Relaxed structures from a DFT study of these cases:
- a 2-atom Au cluster on bare β-Si3N4(0001)
- a single Au adatom on bare β-Si3N4(0001)
- a 3-atom Au cluster on bare β-Si3N4(0001)
- a 4-atom Au cluster on bare β-Si3N4(0001)
- a 5-atom Au cluster on bare β-Si3N4(0001)
- a 6-atom Au cluster on bare β-Si3N4(0001)

They can include metastable forms and reference structures, such as a clean host or a free molecule. Learned potentials proposed many of the starting structures, and made any amorphous part.

A slab (AuH18N60Si45, net moment 1 μB), relaxed in r2SCAN+rVV10 with the first 60 atoms held:
124
Lattice="13.1581 0 0 -6.5791 11.3953 0 0 0 25.8" pbc="T T F"
H 10.907 0.976 2
H 6.859 1.36 2
H 1.971 1.461 2
H 4.328 4.775 2
H 0.28 5.159 2
H 8.55 5.26 2
H -2.251 8.573 2
H 6.859 8.957 2
H 1.971 9.058 2
H 4.547 1.866 2.36
H -0.658 2.726 2.36
H 9.269 3.005 2.36
H -2.032 5.664 2.36
H 5.922 6.525 2.36
H 2.69 6.803 2.36
H 4.547 9.463 2.36
H -0.657 10.323 2.36
H -3.889 10.601 2.36
N 8.772 0 3.197
Si 10.487 0.212 3.197
Si 7.731 1.379 3.197
Si 1.52 2.207 3.197
N -0.204 2.392 3.197
N 4.609 2.426 3.197
N 8.752 2.779 3.197
N 2.193 3.798 3.197
Si 3.908 4.011 3.197
Si 1.152 5.177 3.197
Si 8.099 6.006 3.197
N -1.97 6.225 3.197
N 6.376 6.19 3.197
N 2.173 6.577 3.197
N -4.386 7.597 3.197
Si -2.672 7.809 3.197
Si 7.731 8.975 3.197
Si 1.52 9.804 3.197
N -0.204 9.989 3.197
N 4.609 10.023 3.197
N -4.406 10.375 3.197
N 4.386 0 4.649
N 10.985 1.02 4.649
N 1.97 1.372 4.649
N 6.782 1.406 4.649
Si 5.059 1.591 4.649
Si -1.152 2.42 4.649
Si 9.251 3.586 4.649
N -2.193 3.798 4.649
N 4.406 4.818 4.649
N 0.203 5.205 4.649
N 8.549 5.171 4.649
Si -1.52 5.39 4.649
Si 5.427 6.218 4.649
Si 2.672 7.384 4.649
N 4.386 7.597 4.649
N -2.173 8.617 4.649
N 1.97 8.969 4.649
N 6.782 9.003 4.649
Si 5.059 9.188 4.649
Si -1.152 10.017 4.649
Si -3.908 11.183 4.649
N 8.773 0.004 6.122
Si 10.502 0.191 6.075
Si 7.74 1.407 6.076
Si 1.493 2.214 6.072
N -0.234 2.358 6.111
N 4.65 2.411 6.107
N 8.737 2.825 6.116
N 2.191 3.806 6.115
Si 3.927 3.979 6.099
Si 1.168 5.206 6.077
Si 8.075 6.013 6.065
N -1.927 6.211 6.118
N 6.356 6.181 6.111
N 2.159 6.628 6.117
N -4.381 7.599 6.128
Si -2.648 7.781 6.074
Si 7.749 9.006 6.071
Si 1.489 9.808 6.071
N -0.233 9.952 6.113
N 4.659 10.018 6.115
N -4.422 10.42 6.115
N 6.808 1.327 7.545
N 2.023 1.442 7.537
N 4.346 4.818 7.549
N 8.587 5.238 7.545
N -2.253 8.626 7.546
N 2.025 9.051 7.548
N 10.898 1.034 7.551
Si 5.06 1.592 7.641
Si -1.158 2.406 7.641
Si 9.254 3.603 7.638
N -2.191 3.797 7.598
N 0.244 5.145 7.556
Si -1.488 5.374 7.642
Si 5.371 6.202 7.578
Si 2.661 7.419 7.639
N 4.384 7.606 7.596
N 6.819 8.916 7.552
Si 5.083 9.187 7.637
Si -1.173 10.01 7.634
Si -3.904 11.224 7.633
N -2.192 11.392 7.579
Si 7.937 1.477 8.796
Si 1.37 2.393 8.783
Si 1.403 5.257 8.802
Si 7.957 6.169 8.792
Si -2.694 7.582 8.799
Si -5.197 9.085 8.791
Si 1.324 9.964 8.793
Si 3.866 11.373 8.795
N -0.217 2.377 9.026
N 4.613 2.39 9.023
N 8.745 2.837 9.045
Si 3.998 3.896 9.012
N -1.968 6.179 9.044
N 6.345 6.211 9.02
N 2.175 6.644 9.046
N -0.255 9.972 9.043
N 4.645 9.996 9.044
N -4.378 10.431 9.043
N 8.766 0.01 9.258
N 2.213 3.814 9.258
N -4.384 7.611 9.268
Au 4.975 5.41 10.499

A slab (AuH18N60Si45, net moment 1 μB), relaxed in r2SCAN+rVV10 with the first 60 atoms held:
124
Lattice="13.1581 0 0 -6.5791 11.3953 0 0 0 25.8" pbc="T T F"
H 10.907 0.976 2
H 6.859 1.36 2
H 1.971 1.461 2
H 4.328 4.775 2
H 0.28 5.159 2
H 8.55 5.26 2
H -2.251 8.573 2
H 6.859 8.957 2
H 1.971 9.058 2
H 4.547 1.866 2.36
H -0.658 2.726 2.36
H 9.269 3.005 2.36
H -2.032 5.664 2.36
H 5.922 6.525 2.36
H 2.69 6.803 2.36
H 4.547 9.463 2.36
H -0.657 10.323 2.36
H -3.889 10.601 2.36
N 8.772 0 3.197
Si 10.487 0.212 3.197
Si 7.731 1.379 3.197
Si 1.52 2.207 3.197
N -0.204 2.392 3.197
N 4.609 2.426 3.197
N 8.752 2.779 3.197
N 2.193 3.798 3.197
Si 3.908 4.011 3.197
Si 1.152 5.177 3.197
Si 8.099 6.006 3.197
N -1.97 6.225 3.197
N 6.376 6.19 3.197
N 2.173 6.577 3.197
N -4.386 7.597 3.197
Si -2.672 7.809 3.197
Si 7.731 8.975 3.197
Si 1.52 9.804 3.197
N -0.204 9.989 3.197
N 4.609 10.023 3.197
N -4.406 10.375 3.197
N 4.386 0 4.649
N 10.985 1.02 4.649
N 1.97 1.372 4.649
N 6.782 1.406 4.649
Si 5.059 1.591 4.649
Si -1.152 2.42 4.649
Si 9.251 3.586 4.649
N -2.193 3.798 4.649
N 4.406 4.818 4.649
N 0.203 5.205 4.649
N 8.549 5.171 4.649
Si -1.52 5.39 4.649
Si 5.427 6.218 4.649
Si 2.672 7.384 4.649
N 4.386 7.597 4.649
N -2.173 8.617 4.649
N 1.97 8.969 4.649
N 6.782 9.003 4.649
Si 5.059 9.188 4.649
Si -1.152 10.017 4.649
Si -3.908 11.183 4.649
Si 10.504 0.181 6.071
Si 7.749 1.394 6.065
Si 1.493 2.205 6.075
N -0.232 2.351 6.115
N 4.657 2.418 6.115
N 8.749 2.802 6.111
N 2.196 3.796 6.116
Si 3.927 3.988 6.076
Si 1.171 5.201 6.071
Si 8.062 6.006 6.099
N -1.919 6.213 6.117
N 6.343 6.161 6.107
N 2.155 6.62 6.112
N -4.38 7.596 6.115
Si -2.656 7.781 6.077
Si 7.75 8.996 6.072
Si 1.484 9.799 6.074
N -0.236 9.958 6.117
N 4.655 10.016 6.115
N -4.419 10.418 6.111
N 2.193 11.39 6.123
N 6.821 1.342 7.544
N 4.324 4.837 7.544
N 0.246 5.116 7.547
N 8.573 5.218 7.547
N 6.815 8.92 7.536
N 2.017 9.032 7.546
N 4.384 -0.001 7.594
N 10.892 1.032 7.551
N 2.027 1.44 7.55
Si 5.072 1.579 7.636
Si -1.165 2.401 7.636
Si 9.266 3.642 7.576
N -2.183 3.795 7.594
Si -1.485 5.382 7.638
Si 5.427 6.218 7.64
Si 2.677 7.406 7.633
N 4.382 7.597 7.576
N -2.246 8.612 7.556
Si 5.093 9.163 7.631
Si -1.182 9.997 7.64
Si -3.916 11.195 7.64
Si 7.943 1.418 8.791
Si 1.338 2.361 8.793
Si 3.89 3.784 8.796
Si 1.387 5.266 8.792
Si -2.729 7.551 8.8
Si -5.192 9.013 8.782
Si 1.334 9.937 8.798
Si 3.888 11.354 8.79
N -0.244 2.373 9.043
N 4.665 2.405 9.043
N 8.785 2.793 9.018
Si 7.954 5.983 9.012
N -1.91 6.192 9.045
N 6.342 6.204 9.023
N 2.182 6.63 9.041
N -0.243 10.011 9.042
N 4.644 9.973 9.041
N -4.413 10.395 9.025
N 2.205 3.799 9.26
N 8.774 7.572 9.255
N 2.205 11.385 9.268
Au 8.772 4.378 10.496

A slab (AuH18N60Si45, net moment 1 μB), relaxed in r2SCAN+rVV10 with the first 60 atoms held:
124
Lattice="13.1581 0 0 -6.5791 11.3953 0 0 0 25.8" pbc="T T F"
H 10.907 0.976 2
H 6.859 1.36 2
H 1.971 1.461 2
H 4.328 4.775 2
H 0.28 5.159 2
H 8.55 5.26 2
H -2.251 8.573 2
H 6.859 8.957 2
H 1.971 9.058 2
H 4.547 1.866 2.36
H -0.658 2.726 2.36
H 9.269 3.005 2.36
H -2.032 5.664 2.36
H 5.922 6.525 2.36
H 2.69 6.803 2.36
H 4.547 9.463 2.36
H -0.657 10.323 2.36
H -3.889 10.601 2.36
N 8.772 0 3.197
Si 10.487 0.212 3.197
Si 7.731 1.379 3.197
Si 1.52 2.207 3.197
N -0.204 2.392 3.197
N 4.609 2.426 3.197
N 8.752 2.779 3.197
N 2.193 3.798 3.197
Si 3.908 4.011 3.197
Si 1.152 5.177 3.197
Si 8.099 6.006 3.197
N -1.97 6.225 3.197
N 6.376 6.19 3.197
N 2.173 6.577 3.197
N -4.386 7.597 3.197
Si -2.672 7.809 3.197
Si 7.731 8.975 3.197
Si 1.52 9.804 3.197
N -0.204 9.989 3.197
N 4.609 10.023 3.197
N -4.406 10.375 3.197
N 4.386 0 4.649
N 10.985 1.02 4.649
N 1.97 1.372 4.649
N 6.782 1.406 4.649
Si 5.059 1.591 4.649
Si -1.152 2.42 4.649
Si 9.251 3.586 4.649
N -2.193 3.798 4.649
N 4.406 4.818 4.649
N 0.203 5.205 4.649
N 8.549 5.171 4.649
Si -1.52 5.39 4.649
Si 5.427 6.218 4.649
Si 2.672 7.384 4.649
N 4.386 7.597 4.649
N -2.173 8.617 4.649
N 1.97 8.969 4.649
N 6.782 9.003 4.649
Si 5.059 9.188 4.649
Si -1.152 10.017 4.649
Si -3.908 11.183 4.649
N 8.764 0.009 6.106
Si 10.494 0.199 6.107
Si 7.748 1.412 6.075
Si 1.491 2.22 6.061
N -0.228 2.366 6.116
N 4.656 2.419 6.115
N 8.737 2.833 6.118
N 2.196 3.807 6.117
Si 3.928 3.985 6.074
Si 1.165 5.207 6.075
Si 8.066 6 6.075
N 6.342 6.15 6.116
N -1.914 6.221 6.118
N 2.152 6.626 6.119
N 8.776 7.587 6.105
Si -2.66 7.782 6.071
Si 7.75 8.984 6.068
Si 1.498 9.814 6.072
N -0.231 9.941 6.112
N 4.642 10.018 6.109
N -4.421 10.414 6.114
N 6.819 1.335 7.549
N 2.056 1.454 7.522
N -2.302 8.654 7.543
N 6.807 8.879 7.507
N 2.049 9.057 7.549
N 10.888 1.04 7.552
Si 5.096 1.583 7.637
Si -1.193 2.383 7.623
N -2.181 3.802 7.62
N 4.322 4.831 7.551
N 0.238 5.112 7.56
N 8.607 5.25 7.556
Si -1.5 5.385 7.644
Si 5.405 6.213 7.64
Si 2.663 7.423 7.639
N 4.378 7.602 7.601
Si 5.069 9.18 7.603
Si -1.164 9.991 7.633
Si -3.878 11.226 7.591
N -2.176 11.394 7.589
Si 9.252 3.61 7.65
Si 7.968 1.453 8.799
Si 1.367 2.353 8.779
Si 3.876 3.776 8.797
Si 1.382 5.277 8.796
Si 7.91 6.172 8.797
Si -2.731 7.591 8.791
Si 1.332 9.986 8.778
Si 7.835 9.069 8.864
N -0.222 2.246 9.032
N 4.625 2.385 9.041
N 8.738 2.836 9.044
N -1.945 6.22 9.034
N 6.33 6.188 9.045
N 2.185 6.633 9.046
N -0.25 9.918 9.031
N 4.722 10.082 9.016
N -4.424 10.467 9.025
Si 10.553 0.206 9.078
N 2.189 3.801 9.261
N -4.406 7.631 9.27
N 2.176 11.392 9.251
Au 6.635 11.017 9.496

A slab (AuH18N60Si45, net moment 1 μB), relaxed in PBEsol with the first 60 atoms held:
124
Lattice="13.1581 0 0 -6.5791 11.3953 0 0 0 25.8" pbc="T T F"
H 10.907 0.976 2
H 6.859 1.36 2
H 1.971 1.461 2
H 4.328 4.775 2
H 0.28 5.159 2
H 8.55 5.26 2
H -2.251 8.573 2
H 6.859 8.957 2
H 1.971 9.058 2
H 4.547 1.866 2.36
H -0.658 2.726 2.36
H 9.269 3.005 2.36
H -2.032 5.664 2.36
H 5.922 6.525 2.36
H 2.69 6.803 2.36
H 4.547 9.463 2.36
H -0.657 10.323 2.36
H -3.889 10.601 2.36
N 8.772 0 3.197
Si 10.487 0.212 3.197
Si 7.731 1.379 3.197
Si 1.52 2.207 3.197
N -0.204 2.392 3.197
N 4.609 2.426 3.197
N 8.752 2.779 3.197
N 2.193 3.798 3.197
Si 3.908 4.011 3.197
Si 1.152 5.177 3.197
Si 8.099 6.006 3.197
N -1.97 6.225 3.197
N 6.376 6.19 3.197
N 2.173 6.577 3.197
N -4.386 7.597 3.197
Si -2.672 7.809 3.197
Si 7.731 8.975 3.197
Si 1.52 9.804 3.197
N -0.204 9.989 3.197
N 4.609 10.023 3.197
N -4.406 10.375 3.197
N 4.386 0 4.649
N 10.985 1.02 4.649
N 1.97 1.372 4.649
N 6.782 1.406 4.649
Si 5.059 1.591 4.649
Si -1.152 2.42 4.649
Si 9.251 3.586 4.649
N -2.193 3.798 4.649
N 4.406 4.818 4.649
N 0.203 5.205 4.649
N 8.549 5.171 4.649
Si -1.52 5.39 4.649
Si 5.427 6.218 4.649
Si 2.672 7.384 4.649
N 4.386 7.597 4.649
N -2.173 8.617 4.649
N 1.97 8.969 4.649
N 6.782 9.003 4.649
Si 5.059 9.188 4.649
Si -1.152 10.017 4.649
Si -3.908 11.183 4.649
Si 10.504 0.186 6.08
Si 7.744 1.393 6.074
Si 1.497 2.202 6.083
N -0.23 2.349 6.121
N 4.658 2.419 6.122
N 8.748 2.802 6.117
N 2.196 3.796 6.132
Si 3.928 3.993 6.085
Si 1.166 5.199 6.079
Si 8.066 6.003 6.108
N -1.918 6.214 6.123
N 6.344 6.16 6.113
N 2.152 6.62 6.118
N -4.379 7.595 6.128
Si -2.655 7.785 6.085
Si 7.747 8.993 6.079
Si 1.487 9.796 6.082
N -0.235 9.957 6.124
N 4.654 10.017 6.12
N -4.42 10.417 6.116
N 2.192 11.39 6.139
N 6.808 8.913 7.543
N 10.891 1.039 7.561
N 6.813 1.339 7.554
N 2.036 1.436 7.56
Si 5.063 1.584 7.648
Si -1.155 2.403 7.647
Si 9.265 3.633 7.59
N -2.182 3.794 7.603
N 4.325 4.845 7.555
N 0.239 5.111 7.558
N 8.575 5.216 7.562
Si -1.494 5.386 7.649
Si 2.675 7.395 7.643
N 4.381 7.597 7.584
N -2.245 8.617 7.567
N 2.024 9.027 7.555
Si 5.084 9.168 7.64
N -2.196 11.393 7.606
Si 5.437 6.223 7.651
Si -1.173 10.001 7.652
Si -3.918 11.184 7.651
Si 7.941 1.408 8.805
Si 1.343 2.362 8.806
Si 3.887 3.787 8.809
Si 1.387 5.262 8.805
Si -2.735 7.551 8.813
Si -5.195 9.006 8.793
Si 1.339 9.935 8.813
Si 3.886 11.352 8.802
N 8.798 2.783 9.043
Si 7.96 5.978 9.037
N -0.246 2.375 9.07
N 4.661 2.399 9.071
N -1.915 6.183 9.074
N 6.34 6.219 9.051
N 2.186 6.632 9.069
N -0.245 10.018 9.07
N 4.645 9.965 9.069
N -4.41 10.393 9.052
N 2.205 3.799 9.296
N 8.771 7.57 9.293
N 2.208 11.378 9.306
Au 8.782 4.363 10.5

A slab (AuH18N60Si45, net moment 1 μB), relaxed in rev-vdW-DF2 with the first 60 atoms held:
124
Lattice="13.1581 0 0 -6.5791 11.3953 0 0 0 25.8" pbc="T T F"
H 10.907 0.976 2
H 6.859 1.36 2
H 1.971 1.461 2
H 4.328 4.775 2
H 0.28 5.159 2
H 8.55 5.26 2
H -2.251 8.573 2
H 6.859 8.957 2
H 1.971 9.058 2
H 4.547 1.866 2.36
H -0.658 2.726 2.36
H 9.269 3.005 2.36
H -2.032 5.664 2.36
H 5.922 6.525 2.36
H 2.69 6.803 2.36
H 4.547 9.463 2.36
H -0.657 10.323 2.36
H -3.889 10.601 2.36
N 8.772 0 3.197
Si 10.487 0.212 3.197
Si 7.731 1.379 3.197
Si 1.52 2.207 3.197
N -0.204 2.392 3.197
N 4.609 2.426 3.197
N 8.752 2.779 3.197
N 2.193 3.798 3.197
Si 3.908 4.011 3.197
Si 1.152 5.177 3.197
Si 8.099 6.006 3.197
N -1.97 6.225 3.197
N 6.376 6.19 3.197
N 2.173 6.577 3.197
N -4.386 7.597 3.197
Si -2.672 7.809 3.197
Si 7.731 8.975 3.197
Si 1.52 9.804 3.197
N -0.204 9.989 3.197
N 4.609 10.023 3.197
N -4.406 10.375 3.197
N 4.386 0 4.649
N 10.985 1.02 4.649
N 1.97 1.372 4.649
N 6.782 1.406 4.649
Si 5.059 1.591 4.649
Si -1.152 2.42 4.649
Si 9.251 3.586 4.649
N -2.193 3.798 4.649
N 4.406 4.818 4.649
N 0.203 5.205 4.649
N 8.549 5.171 4.649
Si -1.52 5.39 4.649
Si 5.427 6.218 4.649
Si 2.672 7.384 4.649
N 4.386 7.597 4.649
N -2.173 8.617 4.649
N 1.97 8.969 4.649
N 6.782 9.003 4.649
Si 5.059 9.188 4.649
Si -1.152 10.017 4.649
Si -3.908 11.183 4.649
Si 10.505 0.186 6.086
Si 7.744 1.394 6.08
Si 1.496 2.203 6.089
N -0.233 2.35 6.127
N 4.659 2.418 6.127
N 8.748 2.804 6.122
N 2.196 3.797 6.131
Si 3.929 3.992 6.091
Si 1.166 5.2 6.085
Si 8.065 6.001 6.115
N -1.917 6.213 6.129
N 6.342 6.16 6.12
N 2.154 6.622 6.124
N -4.379 7.594 6.13
Si -2.654 7.784 6.091
Si 7.746 8.994 6.086
Si 1.486 9.796 6.088
N -0.237 9.957 6.129
N 4.657 10.015 6.126
N -4.421 10.419 6.123
N 2.193 11.39 6.137
N 4.383 -0.001 7.613
N 10.894 1.033 7.574
N 6.817 1.341 7.566
N 2.028 1.44 7.572
Si 9.261 3.633 7.602
N -2.183 3.796 7.613
N 4.326 4.838 7.568
N 0.244 5.117 7.57
N 8.569 5.217 7.578
N 4.381 7.598 7.591
N -2.245 8.614 7.578
N 6.813 8.917 7.558
N 2.016 9.029 7.568
Si 5.069 1.585 7.658
Si -1.159 2.401 7.658
Si -1.489 5.387 7.66
Si 5.431 6.219 7.66
Si 2.672 7.4 7.653
Si 5.088 9.17 7.651
Si -1.176 9.998 7.661
Si -3.921 11.191 7.661
Si 7.925 1.413 8.841
Si 1.343 2.35 8.84
Si 3.897 3.795 8.843
Si 1.374 5.268 8.839
Si -2.723 7.563 8.846
Si -5.206 9.017 8.828
Si 1.341 9.921 8.847
Si 3.895 11.364 8.837
N -0.25 2.38 9.086
N 4.662 2.396 9.087
N 8.8 2.781 9.057
Si 7.957 5.977 9.059
N -1.911 6.186 9.088
N 6.335 6.221 9.067
N 2.19 6.633 9.084
N -0.249 10.02 9.085
N 4.642 9.963 9.083
N -4.409 10.401 9.069
N 2.205 3.8 9.311
N 8.772 7.574 9.306
N 2.206 11.379 9.32
Au 8.774 4.38 10.568

A slab (Au2H18N60Si45), relaxed in r2SCAN+rVV10 with the first 60 atoms held:
125
Lattice="13.1581 0 0 -6.5791 11.3953 0 0 0 25.8" pbc="T T F"
H 10.907 0.976 2
H 6.859 1.36 2
H 1.971 1.461 2
H 4.328 4.775 2
H 0.28 5.159 2
H 8.55 5.26 2
H -2.251 8.573 2
H 6.859 8.957 2
H 1.971 9.058 2
H 4.547 1.866 2.36
H -0.658 2.726 2.36
H 9.269 3.005 2.36
H -2.032 5.664 2.36
H 5.922 6.525 2.36
H 2.69 6.803 2.36
H 4.547 9.463 2.36
H -0.657 10.323 2.36
H -3.889 10.601 2.36
N 8.772 0 3.197
Si 10.487 0.212 3.197
Si 7.731 1.379 3.197
Si 1.52 2.207 3.197
N -0.204 2.392 3.197
N 4.609 2.426 3.197
N 8.752 2.779 3.197
N 2.193 3.798 3.197
Si 3.908 4.011 3.197
Si 1.152 5.177 3.197
Si 8.099 6.006 3.197
N -1.97 6.225 3.197
N 6.376 6.19 3.197
N 2.173 6.577 3.197
N -4.386 7.597 3.197
Si -2.672 7.809 3.197
Si 7.731 8.975 3.197
Si 1.52 9.804 3.197
N -0.204 9.989 3.197
N 4.609 10.023 3.197
N -4.406 10.375 3.197
N 4.386 0 4.649
N 10.985 1.02 4.649
N 1.97 1.372 4.649
N 6.782 1.406 4.649
Si 5.059 1.591 4.649
Si -1.152 2.42 4.649
Si 9.251 3.586 4.649
N -2.193 3.798 4.649
N 4.406 4.818 4.649
N 0.203 5.205 4.649
N 8.549 5.171 4.649
Si -1.52 5.39 4.649
Si 5.427 6.218 4.649
Si 2.672 7.384 4.649
N 4.386 7.597 4.649
N -2.173 8.617 4.649
N 1.97 8.969 4.649
N 6.782 9.003 4.649
Si 5.059 9.188 4.649
Si -1.152 10.017 4.649
Si -3.908 11.183 4.649
N 8.778 0.005 6.11
Si 10.508 0.184 6.074
Si 7.746 1.401 6.071
Si 1.488 2.214 6.073
N -0.238 2.349 6.116
N 4.66 2.428 6.112
N 8.722 2.824 6.114
N 2.186 3.801 6.117
Si 3.912 3.996 6.075
Si 1.152 5.207 6.117
Si 8.066 6.003 6.074
N -1.94 6.213 6.102
N 6.348 6.154 6.11
N 2.162 6.615 6.107
N 8.761 7.597 6.118
Si -2.672 7.776 6.071
Si 7.745 9.009 6.077
Si 1.501 9.813 6.068
N -0.226 9.967 6.112
N 4.659 10.015 6.116
N -4.42 10.426 6.119
N 4.316 4.85 7.545
N 8.601 5.236 7.549
N -2.271 8.647 7.518
N 2.042 9.039 7.52
N 4.384 0.019 7.601
N 10.897 1.016 7.558
N 6.811 1.279 7.55
N 2.017 1.457 7.552
Si 5.081 1.603 7.637
Si -1.171 2.396 7.643
Si 9.241 3.606 7.635
N 10.954 3.777 7.578
N 0.224 5.155 7.584
Si -1.501 5.349 7.591
Si 5.418 6.207 7.635
Si 2.685 7.395 7.612
N 4.398 7.597 7.582
N 6.822 8.949 7.557
Si 5.085 9.173 7.639
Si -1.21 10.018 7.577
Si -3.921 11.231 7.643
Si 7.952 1.441 8.79
Si 1.338 2.41 8.79
Si 3.846 3.786 8.78
Si 7.943 6.192 8.789
Si -5.198 9.085 8.807
Si 1.385 9.859 8.839
Si 3.857 11.353 8.797
Si -2.657 7.67 8.867
N -0.245 2.372 9.044
N 4.669 2.432 9.031
N 8.768 2.793 9.034
N -2.068 6.163 8.966
N 6.361 6.208 9.029
N 2.1 6.706 9.016
N -0.257 9.88 9.015
N 4.623 9.973 9.049
Si 1.192 5.325 9.054
N -4.384 10.44 9.051
N 2.198 3.831 9.239
N -4.366 7.636 9.278
N 2.167 11.355 9.27
Au -0.183 7.835 9.705
Au -0.122 5.444 10.932

A slab (Au2H18N60Si45), relaxed in r2SCAN+rVV10 with the first 60 atoms held:
125
Lattice="13.1581 0 0 -6.5791 11.3953 0 0 0 25.8" pbc="T T F"
H 10.907 0.976 2
H 6.859 1.36 2
H 1.971 1.461 2
H 4.328 4.775 2
H 0.28 5.159 2
H 8.55 5.26 2
H -2.251 8.573 2
H 6.859 8.957 2
H 1.971 9.058 2
H 4.547 1.866 2.36
H -0.658 2.726 2.36
H 9.269 3.005 2.36
H -2.032 5.664 2.36
H 5.922 6.525 2.36
H 2.69 6.803 2.36
H 4.547 9.463 2.36
H -0.657 10.323 2.36
H -3.889 10.601 2.36
N 8.772 0 3.197
Si 10.487 0.212 3.197
Si 7.731 1.379 3.197
Si 1.52 2.207 3.197
N -0.204 2.392 3.197
N 4.609 2.426 3.197
N 8.752 2.779 3.197
N 2.193 3.798 3.197
Si 3.908 4.011 3.197
Si 1.152 5.177 3.197
Si 8.099 6.006 3.197
N -1.97 6.225 3.197
N 6.376 6.19 3.197
N 2.173 6.577 3.197
N -4.386 7.597 3.197
Si -2.672 7.809 3.197
Si 7.731 8.975 3.197
Si 1.52 9.804 3.197
N -0.204 9.989 3.197
N 4.609 10.023 3.197
N -4.406 10.375 3.197
N 4.386 0 4.649
N 10.985 1.02 4.649
N 1.97 1.372 4.649
N 6.782 1.406 4.649
Si 5.059 1.591 4.649
Si -1.152 2.42 4.649
Si 9.251 3.586 4.649
N -2.193 3.798 4.649
N 4.406 4.818 4.649
N 0.203 5.205 4.649
N 8.549 5.171 4.649
Si -1.52 5.39 4.649
Si 5.427 6.218 4.649
Si 2.672 7.384 4.649
N 4.386 7.597 4.649
N -2.173 8.617 4.649
N 1.97 8.969 4.649
N 6.782 9.003 4.649
Si 5.059 9.188 4.649
Si -1.152 10.017 4.649
Si -3.908 11.183 4.649
Si 10.5 0.186 6.071
Si 7.75 1.392 6.067
Si 1.5 2.22 6.071
N -0.231 2.353 6.114
N 4.644 2.42 6.11
N 8.736 2.821 6.122
N 2.196 3.811 6.115
Si 3.931 4.001 6.118
Si 1.169 5.207 6.073
Si 8.066 6.012 6.066
N -1.928 6.212 6.116
N 6.348 6.164 6.108
N 2.159 6.626 6.116
N -4.386 7.6 6.125
Si -2.653 7.781 6.073
Si 7.745 9.008 6.074
Si 1.489 9.802 6.072
N -0.232 9.95 6.111
N 4.663 10.021 6.115
N -4.421 10.421 6.114
N 2.198 11.387 6.105
N 10.863 1.049 7.548
N 6.806 1.283 7.501
N 2.049 1.456 7.54
N 0.237 5.13 7.546
N 8.609 5.243 7.54
N -2.244 8.627 7.541
Si 5.069 1.564 7.596
Si -1.168 2.396 7.637
Si 9.256 3.623 7.622
N 10.966 3.794 7.605
N 4.356 4.819 7.589
Si -1.489 5.376 7.639
Si 5.397 6.213 7.618
Si 2.67 7.411 7.639
N 4.386 7.61 7.59
N 6.823 8.946 7.553
N 2.018 9.04 7.55
Si 5.085 9.186 7.64
Si -1.17 10.007 7.629
Si -3.914 11.219 7.633
N -2.199 11.387 7.582
Si 1.338 2.375 8.777
Si 1.39 5.246 8.791
Si 7.967 6.213 8.768
Si -2.671 7.589 8.804
Si -5.19 9.089 8.795
Si 1.326 9.955 8.796
Si 3.848 11.375 8.789
Si 7.836 1.44 8.86
N -0.243 2.334 9.03
N 4.681 2.42 9.021
N -1.94 6.188 9.044
N 6.386 6.289 8.995
N 2.174 6.623 9.038
N -0.256 9.98 9.043
N 4.635 10.005 9.038
N -4.394 10.451 9.048
N 8.725 2.841 9.056
Si 3.963 3.947 9.072
N 2.185 3.788 9.237
N 8.755 0.006 9.265
N -4.346 7.636 9.27
Au 6.583 3.155 9.795
Au 4.81 5.054 10.868
